Relaxed structures from a DFT study of these cases:
- MoCl5 adsorbed on a full inhibitor layer of pentanenitrile (bound by BuCN → C5H8N* + ½ H2; 2.7 per nm²) on bare W(110)
- the reaction MoCl5 → MoCl4* + Cl* at a full inhibitor layer of pentanenitrile (bound by BuCN → C5H8N* + ½ H2; 2.7 per nm²) on bare W(110)
- MoCl5 adsorbed on a full inhibitor layer of pentanenitrile (bound by BuCN → C5H8N* + ½ H2; 2.7 per nm²), less one molecule per cell, on bare W(110)
- the reaction MoCl5 → MoCl4* + Cl* at a full inhibitor layer of pentanenitrile (bound by BuCN → C5H8N* + ½ H2; 2.7 per nm²), less one molecule per cell, on bare W(110)

They can include metastable forms and reference structures, such as a clean host or a free molecule. Learned potentials proposed many of the starting structures, and made any amorphous part.

A slab (C20Cl5H32MoN4W84, net moment 2.1 μB), relaxed in r2SCAN+rVV10 with the first 42 atoms held:
146
Lattice="12.9382 0 0 -5.9863 11.47 0 0 0 27.5" pbc="T T F"
W 3.862 0.273 6
W 11.586 0.819 6
W 6.373 1.365 6
W 1.159 1.912 6
W 8.883 2.458 6
W 3.669 3.004 6
W -1.545 3.55 6
W 6.179 4.096 6
W 0.965 4.643 6
W 8.69 5.189 6
W 3.476 5.735 6
W -1.738 6.281 6
W 5.986 6.827 6
W 0.772 7.374 6
W 8.497 7.92 6
W 3.283 8.466 6
W -1.931 9.012 6
W 5.793 9.558 6
W 0.579 10.104 6
W -4.635 10.651 6
W 3.09 11.197 6
W 0 0 8.235
W 7.724 0.546 8.235
W 2.51 1.092 8.235
W 10.235 1.639 8.235
W 5.021 2.185 8.235
W -0.193 2.731 8.235
W 7.531 3.277 8.235
W 2.317 3.823 8.235
W 10.042 4.37 8.235
W 4.828 4.916 8.235
W -0.386 5.462 8.235
W 7.338 6.008 8.235
W 2.124 6.554 8.235
W -3.09 7.101 8.235
W 4.635 7.647 8.235
W -0.579 8.193 8.235
W 7.145 8.739 8.235
W 1.931 9.285 8.235
W -3.283 9.832 8.235
W 4.441 10.378 8.235
W -0.772 10.924 8.235
W -1.77 6.266 10.434
W 5.8 9.553 10.439
W -4.631 10.631 10.447
W 3.872 0.271 10.486
W 11.598 0.818 10.484
W 6.381 1.364 10.461
W 1.164 1.914 10.51
W 8.886 2.483 10.494
W 3.691 3.004 10.461
W -1.539 3.554 10.483
W 6.188 4.098 10.48
W 0.938 4.636 10.457
W 8.682 5.185 10.487
W 3.467 5.733 10.509
W 5.974 6.834 10.494
W 0.767 7.376 10.467
W 8.502 7.923 10.476
W 3.288 8.48 10.474
W -1.917 9.014 10.482
W 0.591 10.124 10.47
W 3.089 11.201 10.47
W 7.71 0.562 12.625
W 2.479 1.056 12.608
W 10.226 1.692 12.598
W 5.037 2.223 12.61
W -0.439 5.479 12.604
W 7.349 5.993 12.636
W 2.122 6.644 12.646
W -3.028 7.097 12.648
W -0.559 8.224 12.584
W 7.144 8.812 12.619
W 4.501 10.335 12.591
W 0.009 0.034 12.748
W 7.558 3.325 12.732
W 2.295 3.84 12.688
W 4.816 4.946 12.736
W 1.919 9.276 12.669
W -3.223 9.828 12.711
W -0.193 2.698 12.755
W 10.074 4.385 12.826
W 4.62 7.559 12.801
W -0.807 10.884 12.784
N 3.375 2.35 13.889
N 1.271 5.306 13.867
N 8.092 7.362 13.892
N 2.774 10.618 13.91
C 9.539 0.278 14.065
C 3.941 3.581 14.204
C 0.543 4.175 14.212
C -4.098 8.485 14.178
H 5.936 0.153 14.405
H 5.09 8.526 14.437
H -0.735 1.983 14.737
C -0.312 0.931 14.821
C 4.885 6.223 14.831
C -2.106 10.547 14.811
C -2.436 4.695 15.035
H 5.865 5.756 15.005
H -2.876 11.297 14.997
H 10.37 3.614 15.231
C 5.014 7.682 15.24
C -0.786 11.189 15.207
H 1.705 1.643 15.348
Cl 7.358 2.78 15.271
C 10.069 0.644 15.428
H 8.407 5.259 15.417
H -0.852 6.143 15.38
H 2.864 5.877 15.528
H -1.709 8.531 15.527
H 5.612 10.587 15.494
C 11.514 0.202 15.643
H 10.001 1.723 15.574
C 3.949 4.011 15.65
C 0.069 4.213 15.649
C -3.834 8.88 15.617
C -1.137 5.139 15.737
H -3.329 6.512 15.693
C -2.396 9.361 15.744
H 5.058 0.643 15.77
C 0.897 1.043 15.758
C 9.413 5.446 15.775
C 3.873 5.527 15.753
H 5.954 7.876 15.765
H 4.164 8.005 15.842
H -0.143 10.505 15.761
H -4.516 9.694 15.879
H 1.296 0.052 15.977
H -0.206 3.233 16.03
H 4.877 3.655 16.111
H 9.421 0.199 16.191
H 3.121 3.531 16.183
H 0.875 4.602 16.281
H -4.054 8.062 16.305
H 11.727 0.374 16.707
H 0.614 1.472 16.728
H 9.451 5.213 16.845
H -1.361 5.265 16.806
H 4.093 5.815 16.787
H -2.211 9.675 16.78
Cl 6.641 5.311 17.655
Cl 9.659 2.708 17.989
Mo 7.448 3.221 18.029
Cl 5.989 1.496 18.075
Cl 7.434 3.496 20.291

A slab (C20Cl5H32MoN4W84, net moment 2.4 μB), relaxed in r2SCAN+rVV10 with the first 42 atoms held:
146
Lattice="12.9382 0 0 -5.9863 11.47 0 0 0 27.5" pbc="T T F"
W 3.862 0.273 6
W 11.586 0.819 6
W 6.373 1.365 6
W 1.159 1.912 6
W 8.883 2.458 6
W 3.669 3.004 6
W -1.545 3.55 6
W 6.179 4.096 6
W 0.965 4.643 6
W 8.69 5.189 6
W 3.476 5.735 6
W -1.738 6.281 6
W 5.986 6.827 6
W 0.772 7.374 6
W 8.497 7.92 6
W 3.283 8.466 6
W -1.931 9.012 6
W 5.793 9.558 6
W 0.579 10.104 6
W -4.635 10.651 6
W 3.09 11.197 6
W 0 0 8.235
W 7.724 0.546 8.235
W 2.51 1.092 8.235
W 10.235 1.639 8.235
W 5.021 2.185 8.235
W -0.193 2.731 8.235
W 7.531 3.277 8.235
W 2.317 3.823 8.235
W 10.042 4.37 8.235
W 4.828 4.916 8.235
W -0.386 5.462 8.235
W 7.338 6.008 8.235
W 2.124 6.554 8.235
W -3.09 7.101 8.235
W 4.635 7.647 8.235
W -0.579 8.193 8.235
W 7.145 8.739 8.235
W 1.931 9.285 8.235
W -3.283 9.832 8.235
W 4.441 10.378 8.235
W -0.772 10.924 8.235
W 6.376 1.35 10.442
W -1.757 6.275 10.428
W 3.867 0.268 10.491
W 11.596 0.819 10.487
W 1.158 1.91 10.515
W 8.887 2.484 10.475
W 3.678 3.003 10.468
W -1.536 3.554 10.476
W 6.184 4.095 10.467
W 0.945 4.637 10.461
W 8.691 5.208 10.461
W 3.47 5.731 10.514
W 5.976 6.836 10.491
W 0.772 7.373 10.481
W 8.5 7.929 10.474
W 3.286 8.476 10.485
W -1.927 9.015 10.479
W 5.801 9.554 10.451
W 0.586 10.11 10.487
W -4.635 10.635 10.453
W 3.087 11.195 10.474
W 7.701 0.568 12.647
W 2.479 1.067 12.618
W 10.2 1.699 12.609
W 5.051 2.225 12.628
W 7.545 3.321 12.589
W -0.44 5.445 12.59
W 7.366 5.99 12.631
W -3.009 7.088 12.646
W -0.549 8.174 12.632
W 7.173 8.806 12.639
W 4.471 10.359 12.601
W 2.304 3.835 12.714
W 4.83 4.946 12.743
W 2.118 6.621 12.67
W 1.935 9.304 12.686
W -3.237 9.826 12.728
W -0.828 10.915 12.743
W 0.004 0.023 12.761
W -0.201 2.686 12.77
W 10.051 4.377 12.81
W 4.648 7.57 12.776
N 3.36 2.354 13.912
N 1.253 5.24 13.873
N 8.134 7.32 13.908
N 2.803 10.68 13.922
C 9.553 0.341 14.127
C 3.996 3.551 14.217
C -4.04 8.43 14.205
C 0.422 4.187 14.25
H 5.773 0.317 14.375
H 5.22 8.482 14.409
Cl 0.953 8.208 14.735
C -0.311 0.91 14.844
H -0.722 1.963 14.78
C 4.967 6.2 14.838
C -2.129 10.501 14.801
C 10.304 4.403 15.043
H -2.944 11.206 14.984
H 10.502 3.324 15.134
H 5.984 5.849 15.05
C 4.919 7.677 15.201
C -0.844 11.217 15.179
H 1.725 1.58 15.36
H -1.273 6.101 15.351
C 10.073 0.601 15.525
H 8.189 4.037 15.459
H -1.579 8.537 15.544
H 5.605 10.548 15.459
H 2.98 5.788 15.588
H 3.951 7.981 15.598
C 11.528 0.155 15.666
C 4.107 3.955 15.669
C -0.106 4.304 15.675
C -1.436 5.084 15.736
C -3.713 8.71 15.654
H -0.128 10.554 15.662
H 4.952 0.616 15.818
C 0.906 0.998 15.775
H 9.981 1.659 15.783
C 9.017 4.656 15.831
C 4.006 5.468 15.787
H 8.686 5.694 15.757
C -2.322 9.311 15.752
H 5.701 7.937 15.923
H -4.708 11.465 15.994
H -0.26 3.322 16.125
H 5.074 3.611 16.059
H -4.461 9.401 16.061
H 9.456 0.043 16.238
H -3.78 7.786 16.238
H 3.325 3.46 16.256
H 0.641 4.832 16.278
H 11.78 0.26 16.729
H 0.634 1.441 16.743
H -1.665 5.205 16.805
H 4.239 5.767 16.818
H -2.143 9.649 16.781
H 9.153 4.422 16.896
Cl 0.323 7.549 18.114
Cl 3.781 9.214 18.104
Cl 1.079 11.38 18.104
Mo 1.623 9.283 18.818
Cl 1.493 9.092 21.056

A slab (C20Cl5H32MoN4W84, net moment 2 μB), relaxed in r2SCAN+rVV10 with the first 42 atoms held:
146
Lattice="12.9382 0 0 -5.9863 11.47 0 0 0 27.5" pbc="T T F"
W 3.862 0.273 6
W 11.586 0.819 6
W 6.373 1.365 6
W 1.159 1.912 6
W 8.883 2.458 6
W 3.669 3.004 6
W -1.545 3.55 6
W 6.179 4.096 6
W 0.965 4.643 6
W 8.69 5.189 6
W 3.476 5.735 6
W -1.738 6.281 6
W 5.986 6.827 6
W 0.772 7.374 6
W 8.497 7.92 6
W 3.283 8.466 6
W -1.931 9.012 6
W 5.793 9.558 6
W 0.579 10.104 6
W -4.635 10.651 6
W 3.09 11.197 6
W 0 0 8.235
W 7.724 0.546 8.235
W 2.51 1.092 8.235
W 10.235 1.639 8.235
W 5.021 2.185 8.235
W -0.193 2.731 8.235
W 7.531 3.277 8.235
W 2.317 3.823 8.235
W 10.042 4.37 8.235
W 4.828 4.916 8.235
W -0.386 5.462 8.235
W 7.338 6.008 8.235
W 2.124 6.554 8.235
W -3.09 7.101 8.235
W 4.635 7.647 8.235
W -0.579 8.193 8.235
W 7.145 8.739 8.235
W 1.931 9.285 8.235
W -3.283 9.832 8.235
W 4.441 10.378 8.235
W -0.772 10.924 8.235
W 6.373 1.347 10.447
W -1.764 6.266 10.42
W 3.868 0.269 10.492
W 11.597 0.819 10.487
W 1.158 1.915 10.515
W 8.887 2.481 10.477
W 3.68 3.001 10.469
W -1.535 3.555 10.475
W 6.182 4.094 10.466
W 0.942 4.637 10.464
W 8.688 5.205 10.46
W 3.466 5.733 10.518
W 5.975 6.834 10.493
W 0.772 7.378 10.473
W 8.501 7.929 10.478
W 3.288 8.477 10.485
W -1.915 9.015 10.487
W 5.805 9.55 10.452
W 0.594 10.122 10.479
W -4.631 10.635 10.454
W 3.091 11.194 10.475
W 7.697 0.581 12.642
W 2.484 1.072 12.615
W 10.205 1.7 12.605
W 5.052 2.217 12.624
W 7.546 3.326 12.59
W -0.443 5.48 12.591
W 7.356 5.991 12.632
W -3.029 7.078 12.632
W -0.564 8.219 12.582
W 7.169 8.801 12.643
W 4.487 10.356 12.594
W 2.304 3.84 12.715
W 4.827 4.943 12.741
W 2.124 6.635 12.659
W 1.918 9.283 12.704
W -3.238 9.831 12.734
W 0.005 0.029 12.753
W -0.196 2.701 12.765
W 10.052 4.382 12.813
W 4.641 7.567 12.796
W -0.816 10.89 12.788
N 3.365 2.359 13.908
N 1.255 5.289 13.876
N 8.132 7.328 13.905
N 2.794 10.651 13.904
C 9.535 0.319 14.101
C 4.001 3.554 14.218
C 0.449 4.216 14.239
C -4.014 8.418 14.206
H 5.955 0.061 14.436
H 5.193 8.509 14.413
C -0.303 0.917 14.825
H -0.689 1.981 14.767
C 5.001 6.212 14.836
C -2.079 10.45 14.801
C 10.326 4.448 15.027
H 6.018 5.848 15.029
H -2.975 11.063 14.961
H 10.524 3.362 15.075
C 4.974 7.687 15.215
C -0.903 11.315 15.196
H 1.759 1.519 15.338
H -1.212 6.117 15.334
H -1.488 8.433 15.377
C 10.068 0.626 15.483
H 4.801 0.851 15.507
H 8.223 4.037 15.463
H 5.605 10.575 15.471
C 11.52 0.186 15.648
H 3.018 5.805 15.601
Cl 1.249 8.167 15.649
C -3.608 8.642 15.647
H 9.978 1.694 15.699
C 4.125 3.963 15.667
C -0.086 4.299 15.661
C -1.4 5.104 15.721
H 4.032 7.977 15.677
C -2.199 9.207 15.69
C 0.917 0.969 15.754
C 9.042 4.668 15.831
C 4.043 5.476 15.784
H 8.69 5.699 15.776
H 5.804 7.944 15.881
H -0.286 10.844 15.966
H -4.736 11.423 15.979
H -0.263 3.311 16.085
H 5.088 3.605 16.053
H -4.307 9.343 16.119
H 9.442 0.108 16.218
H -3.674 7.702 16.203
H 3.34 3.486 16.264
H 0.657 4.803 16.287
H 11.758 0.32 16.71
H 0.663 1.427 16.718
H -1.94 9.469 16.723
H -1.62 5.237 16.789
H 4.275 5.769 16.814
H 9.197 4.422 16.89
Cl 1.515 10.866 17.597
Mo 1.575 8.479 17.921
Cl 1.619 6.129 18.247
Cl 3.726 8.664 18.618
Cl -0.219 8.66 19.281

A slab (C20Cl5H32MoN4W84), relaxed in r2SCAN+rVV10 with the first 42 atoms held:
146
Lattice="12.9382 0 0 -5.9863 11.47 0 0 0 27.5" pbc="T T F"
W 3.862 0.273 6
W 11.586 0.819 6
W 6.373 1.365 6
W 1.159 1.912 6
W 8.883 2.458 6
W 3.669 3.004 6
W -1.545 3.55 6
W 6.179 4.096 6
W 0.965 4.643 6
W 8.69 5.189 6
W 3.476 5.735 6
W -1.738 6.281 6
W 5.986 6.827 6
W 0.772 7.374 6
W 8.497 7.92 6
W 3.283 8.466 6
W -1.931 9.012 6
W 5.793 9.558 6
W 0.579 10.104 6
W -4.635 10.651 6
W 3.09 11.197 6
W 0 0 8.235
W 7.724 0.546 8.235
W 2.51 1.092 8.235
W 10.235 1.639 8.235
W 5.021 2.185 8.235
W -0.193 2.731 8.235
W 7.531 3.277 8.235
W 2.317 3.823 8.235
W 10.042 4.37 8.235
W 4.828 4.916 8.235
W -0.386 5.462 8.235
W 7.338 6.008 8.235
W 2.124 6.554 8.235
W -3.09 7.101 8.235
W 4.635 7.647 8.235
W -0.579 8.193 8.235
W 7.145 8.739 8.235
W 1.931 9.285 8.235
W -3.283 9.832 8.235
W 4.441 10.378 8.235
W -0.772 10.924 8.235
W 6.368 1.335 10.42
W -1.749 6.268 10.409
W 3.852 0.264 10.485
W 11.599 0.831 10.495
W 1.15 1.898 10.528
W 8.887 2.489 10.454
W 3.675 3.007 10.462
W -1.527 3.563 10.47
W 6.173 4.1 10.483
W 0.959 4.639 10.463
W 8.688 5.205 10.466
W 3.468 5.735 10.532
W 5.986 6.82 10.515
W 0.777 7.383 10.471
W 8.5 7.902 10.474
W 3.299 8.491 10.504
W -1.938 9.014 10.464
W 5.809 9.558 10.467
W 0.574 10.104 10.476
W -4.651 10.623 10.474
W 3.077 11.197 10.466
W 7.569 3.275 12.54
W 7.696 0.574 12.612
W 2.444 1.019 12.62
W 10.2 1.729 12.575
W 5.041 2.164 12.596
W -0.409 5.456 12.581
W -3.043 7.069 12.617
W -0.578 8.153 12.584
W 2.36 3.804 12.736
W 7.34 5.959 12.75
W 2.148 6.605 12.662
W 7.111 8.755 12.661
W 1.904 9.34 12.724
W -3.232 9.812 12.711
W 4.44 10.43 12.656
W -0.828 10.918 12.731
W -0.176 2.704 12.769
W 10.073 4.398 12.797
W 4.929 4.877 12.793
W 4.592 7.717 12.751
W 12.903 0.036 12.901
N 1.28 5.257 13.821
N 3.353 2.303 13.882
N 8.229 7.335 13.921
C 9.47 0.45 14.088
N 2.858 10.661 14.067
C 4.083 3.43 14.228
C 0.52 4.19 14.244
C -3.93 8.426 14.216
H 5.981 0.079 14.379
H 7.36 5.06 14.556
H -0.556 2.357 14.706
Cl 0.605 8.371 14.67
C 6.25 5.144 14.8
Cl 6.466 9.831 14.762
C -2.088 10.549 14.831
C -0.396 1.254 14.866
Cl 3.487 6.992 14.913
C 10.524 4.55 15.026
H -2.914 11.246 14.994
H 6.501 2.971 15.102
H 10.795 3.486 15.062
H -0.973 6.219 15.135
Mo 4.032 9.318 15.127
C -0.811 11.288 15.188
C 9.878 1.08 15.405
H 1.71 1.664 15.367
H 9.603 2.135 15.353
H 6.161 7.253 15.415
H 4.991 0.81 15.6
C 6.02 3.836 15.589
C -1.201 5.274 15.647
C 4.525 3.575 15.664
H 8.531 4.007 15.717
C 0.066 4.405 15.682
H -1.507 8.624 15.654
C -3.635 8.715 15.667
C 11.347 0.954 15.826
C 0.838 1.169 15.786
C 6.186 6.258 15.837
C -2.281 9.374 15.797
H 8.914 5.718 15.902
H -0.177 10.704 15.859
H 1.1 0.125 15.977
C 9.329 4.711 15.954
H 4.023 4.427 16.134
H -4.419 9.362 16.073
H 9.252 0.653 16.199
H 4.274 2.683 16.248
H -0.152 3.479 16.212
H 0.863 4.925 16.222
H -3.685 7.787 16.245
H 5.525 11.442 16.28
H 5.325 6.154 16.493
H 7.068 6.21 16.484
H 6.453 3.928 16.593
H 11.458 1.642 16.677
H -1.435 5.557 16.682
Cl 2.256 9.732 16.732
H 0.637 1.614 16.768
H -2.161 9.754 16.819
H 9.617 4.529 16.999
Cl 5.175 8.947 17.22

A slab (C15Cl5H24MoN3W84, net moment 0.9 μB), relaxed in r2SCAN+rVV10 with the first 42 atoms held:
132
Lattice="12.9382 0 0 -5.9863 11.47 0 0 0 25" pbc="T T F"
W 3.862 0.273 6
W 11.586 0.819 6
W 6.373 1.365 6
W 1.159 1.912 6
W 8.883 2.458 6
W 3.669 3.004 6
W -1.545 3.55 6
W 6.179 4.096 6
W 0.965 4.643 6
W 8.69 5.189 6
W 3.476 5.735 6
W -1.738 6.281 6
W 5.986 6.827 6
W 0.772 7.374 6
W 8.497 7.92 6
W 3.283 8.466 6
W -1.931 9.012 6
W 5.793 9.558 6
W 0.579 10.104 6
W -4.635 10.651 6
W 3.09 11.197 6
W 0 0 8.235
W 7.724 0.546 8.235
W 2.51 1.092 8.235
W 10.235 1.639 8.235
W 5.021 2.185 8.235
W -0.193 2.731 8.235
W 7.531 3.277 8.235
W 2.317 3.823 8.235
W 10.042 4.37 8.235
W 4.828 4.916 8.235
W -0.386 5.462 8.235
W 7.338 6.008 8.235
W 2.124 6.554 8.235
W -3.09 7.101 8.235
W 4.635 7.647 8.235
W -0.579 8.193 8.235
W 7.145 8.739 8.235
W 1.931 9.285 8.235
W -3.283 9.832 8.235
W 4.441 10.378 8.235
W -0.772 10.924 8.235
W 6.383 1.341 10.437
W -1.756 6.274 10.449
W 0.784 7.381 10.449
W 5.798 9.575 10.436
W 3.871 0.268 10.491
W 11.595 0.836 10.512
W 1.153 1.899 10.5
W 8.893 2.479 10.507
W 3.684 2.999 10.467
W -1.55 3.554 10.498
W 6.186 4.086 10.467
W 0.97 4.627 10.45
W 8.69 5.214 10.476
W 3.48 5.727 10.489
W 5.979 6.836 10.489
W 8.492 7.94 10.47
W 3.291 8.465 10.464
W -1.928 9.013 10.493
W 0.581 10.111 10.462
W -4.637 10.645 10.459
W 3.099 11.206 10.477
W 7.695 0.572 12.631
W 2.476 1.052 12.606
W 5.083 2.192 12.605
W 7.515 3.303 12.595
W -0.375 5.492 12.557
W 7.317 5.988 12.611
W 2.124 6.608 12.626
W -0.523 8.212 12.619
W 7.127 8.831 12.605
W 1.92 9.272 12.638
W 4.478 10.371 12.583
W -0.194 2.758 12.735
W 2.313 3.867 12.694
W 4.799 4.942 12.738
W -3.031 7.106 12.683
W -3.243 9.829 12.724
W 10.175 1.625 12.768
W 10.053 4.407 12.786
W 4.596 7.567 12.756
W -0.814 10.841 12.787
W -0.013 0.049 12.852
N 3.432 2.278 13.886
N 7.973 7.404 13.867
N 2.725 10.566 13.885
C 9.549 0.127 14.248
C 4.029 3.491 14.187
C -4.131 8.469 14.169
H 5.852 0.186 14.434
H 5.117 8.436 14.435
Cl 0.403 6.545 14.722
C 4.972 6.143 14.829
C -2.134 10.495 14.821
Cl 9.838 3 14.89
Cl 1.065 3.354 14.893
Mo -1.084 4.39 14.851
H 6.002 5.827 15.034
Cl -2.88 5.961 14.986
H -2.92 11.232 14.996
C 12.57 0.447 15.109
H 12.134 1.452 15.107
C 4.884 7.612 15.216
C -0.823 11.152 15.23
H -1.685 8.5 15.548
H 5.579 10.009 15.462
C 4.226 3.867 15.639
H 3.009 5.633 15.588
H 3.914 7.876 15.638
C -3.82 8.762 15.617
C 10.035 0.048 15.688
H 1.716 0.978 15.65
C -2.404 9.303 15.748
H -0.159 10.452 15.737
H 4.994 0.569 15.848
C 4.053 5.366 15.782
C 5.506 11.045 15.798
H 5.24 3.579 15.945
H 5.679 7.877 15.92
H -4.54 9.499 15.972
C 0.818 0.547 16.086
H 9.948 1.006 16.201
H -3.958 7.868 16.229
H 3.403 10.808 16.216
H 3.522 3.318 16.273
H -4.903 11.048 16.503
H 4.276 5.665 16.815
H -2.243 9.623 16.786
H 0.539 1.181 16.938
H 5.723 11.021 16.876
Cl -0.943 4.46 17.263

A slab (C15Cl5H24MoN3W84, net moment 0.6 μB), relaxed in r2SCAN+rVV10 with the first 42 atoms held:
132
Lattice="12.9382 0 0 -5.9863 11.47 0 0 0 25" pbc="T T F"
W 3.862 0.273 6
W 11.586 0.819 6
W 6.373 1.365 6
W 1.159 1.912 6
W 8.883 2.458 6
W 3.669 3.004 6
W -1.545 3.55 6
W 6.179 4.096 6
W 0.965 4.643 6
W 8.69 5.189 6
W 3.476 5.735 6
W -1.738 6.281 6
W 5.986 6.827 6
W 0.772 7.374 6
W 8.497 7.92 6
W 3.283 8.466 6
W -1.931 9.012 6
W 5.793 9.558 6
W 0.579 10.104 6
W -4.635 10.651 6
W 3.09 11.197 6
W 0 0 8.235
W 7.724 0.546 8.235
W 2.51 1.092 8.235
W 10.235 1.639 8.235
W 5.021 2.185 8.235
W -0.193 2.731 8.235
W 7.531 3.277 8.235
W 2.317 3.823 8.235
W 10.042 4.37 8.235
W 4.828 4.916 8.235
W -0.386 5.462 8.235
W 7.338 6.008 8.235
W 2.124 6.554 8.235
W -3.09 7.101 8.235
W 4.635 7.647 8.235
W -0.579 8.193 8.235
W 7.145 8.739 8.235
W 1.931 9.285 8.235
W -3.283 9.832 8.235
W 4.441 10.378 8.235
W -0.772 10.924 8.235
W 6.373 1.358 10.438
W 5.804 9.555 10.443
W -4.631 10.641 10.449
W 3.867 0.274 10.491
W 11.598 0.833 10.499
W 1.153 1.915 10.521
W 8.884 2.478 10.486
W 3.678 3.007 10.47
W -1.529 3.561 10.498
W 6.175 4.089 10.461
W 0.958 4.625 10.462
W 8.69 5.193 10.486
W 3.478 5.739 10.49
W -1.751 6.265 10.469
W 5.985 6.833 10.498
W 0.782 7.387 10.451
W 8.51 7.922 10.482
W 3.295 8.473 10.46
W -1.925 9.02 10.484
W 0.582 10.114 10.463
W 3.093 11.199 10.465
W 7.7 0.58 12.62
W 2.483 1.083 12.618
W 10.228 1.667 12.609
W 5.066 2.218 12.616
W 7.516 3.269 12.644
W -0.396 5.474 12.571
W 7.341 5.997 12.614
W 2.128 6.636 12.604
W -0.517 8.235 12.623
W 7.154 8.82 12.622
W 1.939 9.301 12.641
W 4.49 10.347 12.592
W 2.275 3.903 12.691
W 4.789 4.957 12.72
W -3.058 7.118 12.678
W -3.232 9.836 12.714
W -0.002 0.032 12.762
W -0.206 2.683 12.836
W 10.074 4.391 12.828
W 4.606 7.569 12.792
W -0.807 10.868 12.772
N 3.388 2.347 13.901
N 8.079 7.355 13.914
N 2.75 10.611 13.909
C 9.482 0.286 14.091
C 4.002 3.554 14.186
C -4.128 8.499 14.178
H 5.867 0.213 14.427
H 5.075 8.532 14.427
Cl 0.27 6.807 14.663
H -0.776 1.837 14.846
Cl 8.39 3.991 14.799
C 4.965 6.225 14.834
C -2.18 10.643 14.807
C -0.379 0.785 14.887
Cl 0.9 3.717 14.863
Mo -1.328 4.847 14.96
H 5.982 5.866 15.029
H -2.881 11.46 14.972
C 4.935 7.696 15.228
C -0.806 11.169 15.213
H 1.715 1.255 15.431
C 9.985 0.599 15.473
H 2.978 5.745 15.547
H 5.457 10.472 15.519
C 4.172 3.956 15.635
C -3.945 8.962 15.601
C 11.41 0.086 15.685
H 9.963 1.675 15.655
H 4.008 7.967 15.734
H -1.826 8.698 15.675
H -0.186 10.395 15.665
C 4.014 5.461 15.764
H 5.799 7.961 15.846
C -2.543 9.516 15.783
H -4.689 9.738 15.786
H 5.092 0.557 15.887
C 0.803 0.858 15.867
H 5.177 3.664 15.967
H 9.313 0.134 16.204
Cl -2.593 6.28 16.242
H 3.45 3.421 16.261
H -4.144 8.148 16.297
H -4.963 11.344 16.276
H 11.628 0.239 16.75
H 0.537 1.497 16.717
Cl -1.578 3.319 16.753
H 4.221 5.756 16.801
H -2.439 9.902 16.807

A slab (C15Cl5H24MoN3W84), relaxed in r2SCAN+rVV10 with the first 42 atoms held:
132
Lattice="12.9382 0 0 -5.9863 11.47 0 0 0 25" pbc="T T F"
W 3.862 0.273 6
W 11.586 0.819 6
W 6.373 1.365 6
W 1.159 1.912 6
W 8.883 2.458 6
W 3.669 3.004 6
W -1.545 3.55 6
W 6.179 4.096 6
W 0.965 4.643 6
W 8.69 5.189 6
W 3.476 5.735 6
W -1.738 6.281 6
W 5.986 6.827 6
W 0.772 7.374 6
W 8.497 7.92 6
W 3.283 8.466 6
W -1.931 9.012 6
W 5.793 9.558 6
W 0.579 10.104 6
W -4.635 10.651 6
W 3.09 11.197 6
W 0 0 8.235
W 7.724 0.546 8.235
W 2.51 1.092 8.235
W 10.235 1.639 8.235
W 5.021 2.185 8.235
W -0.193 2.731 8.235
W 7.531 3.277 8.235
W 2.317 3.823 8.235
W 10.042 4.37 8.235
W 4.828 4.916 8.235
W -0.386 5.462 8.235
W 7.338 6.008 8.235
W 2.124 6.554 8.235
W -3.09 7.101 8.235
W 4.635 7.647 8.235
W -0.579 8.193 8.235
W 7.145 8.739 8.235
W 1.931 9.285 8.235
W -3.283 9.832 8.235
W 4.441 10.378 8.235
W -0.772 10.924 8.235
W -1.554 3.534 10.444
W 3.875 0.263 10.492
W 11.601 0.825 10.5
W 6.387 1.368 10.462
W 1.178 1.893 10.47
W 8.889 2.474 10.494
W 3.683 3.006 10.47
W 6.175 4.095 10.468
W 0.967 4.644 10.453
W 8.668 5.194 10.469
W 3.475 5.737 10.488
W -1.738 6.275 10.453
W 5.971 6.837 10.49
W 0.778 7.383 10.463
W 8.497 7.93 10.476
W 3.289 8.471 10.469
W -1.928 9.014 10.491
W 5.801 9.568 10.456
W 0.58 10.114 10.469
W -4.629 10.64 10.461
W 3.098 11.209 10.489
W 7.717 0.576 12.624
W 2.471 1.064 12.609
W 5.044 2.208 12.599
W -0.161 2.722 12.612
W 9.996 4.387 12.64
W -0.418 5.412 12.572
W 7.316 5.989 12.599
W 2.095 6.624 12.643
W -0.512 8.193 12.643
W 7.15 8.811 12.633
W 1.941 9.302 12.638
W 4.486 10.381 12.611
W 2.285 3.88 12.696
W 4.768 4.954 12.728
W -3.034 7.096 12.681
W -3.241 9.822 12.736
W 12.921 0.021 12.827
W 10.25 1.706 12.775
W 7.516 3.301 12.775
W 4.588 7.568 12.777
W -0.812 10.843 12.783
N 3.391 2.313 13.891
N 8.025 7.353 13.89
N 2.746 10.62 13.894
C 9.514 0.246 14.215
C 3.966 3.538 14.197
C -4.074 8.416 14.197
H 5.837 0.224 14.418
H 5.118 8.489 14.42
Mo -1.565 3.443 14.649
Cl 0.379 6.752 14.584
C 4.925 6.192 14.821
C -2.108 10.463 14.82
Cl 0.91 3.551 14.911
Cl -2.836 5.525 14.916
H 12.123 1.5 14.982
H 5.931 5.796 15.009
H -2.942 11.149 14.993
C 12.512 0.447 15.072
Cl 7.443 3.113 15.147
C 4.942 7.659 15.219
C -0.841 11.204 15.224
H 2.923 5.749 15.525
H -1.57 8.472 15.497
H 1.634 1.042 15.551
C 4.094 3.945 15.643
C -3.706 8.654 15.642
H 5.394 10.143 15.626
C 9.952 0.298 15.662
H 4.025 7.961 15.725
C -2.306 9.246 15.736
H 4.932 0.643 15.794
C 3.953 5.453 15.753
H 5.812 7.893 15.841
H -0.153 10.56 15.773
C 5.387 11.214 15.848
C 0.775 0.552 16.006
H 9.916 1.319 16.038
H 5.082 3.642 16.006
H -4.437 9.331 16.09
H 3.343 3.426 16.246
H -3.771 7.714 16.195
H -4.902 11.029 16.335
H 3.268 11.168 16.259
H 4.157 5.758 16.788
H -2.123 9.553 16.774
H 0.504 1.117 16.907
H 5.601 11.3 16.921
Cl -1.682 3.259 17.024
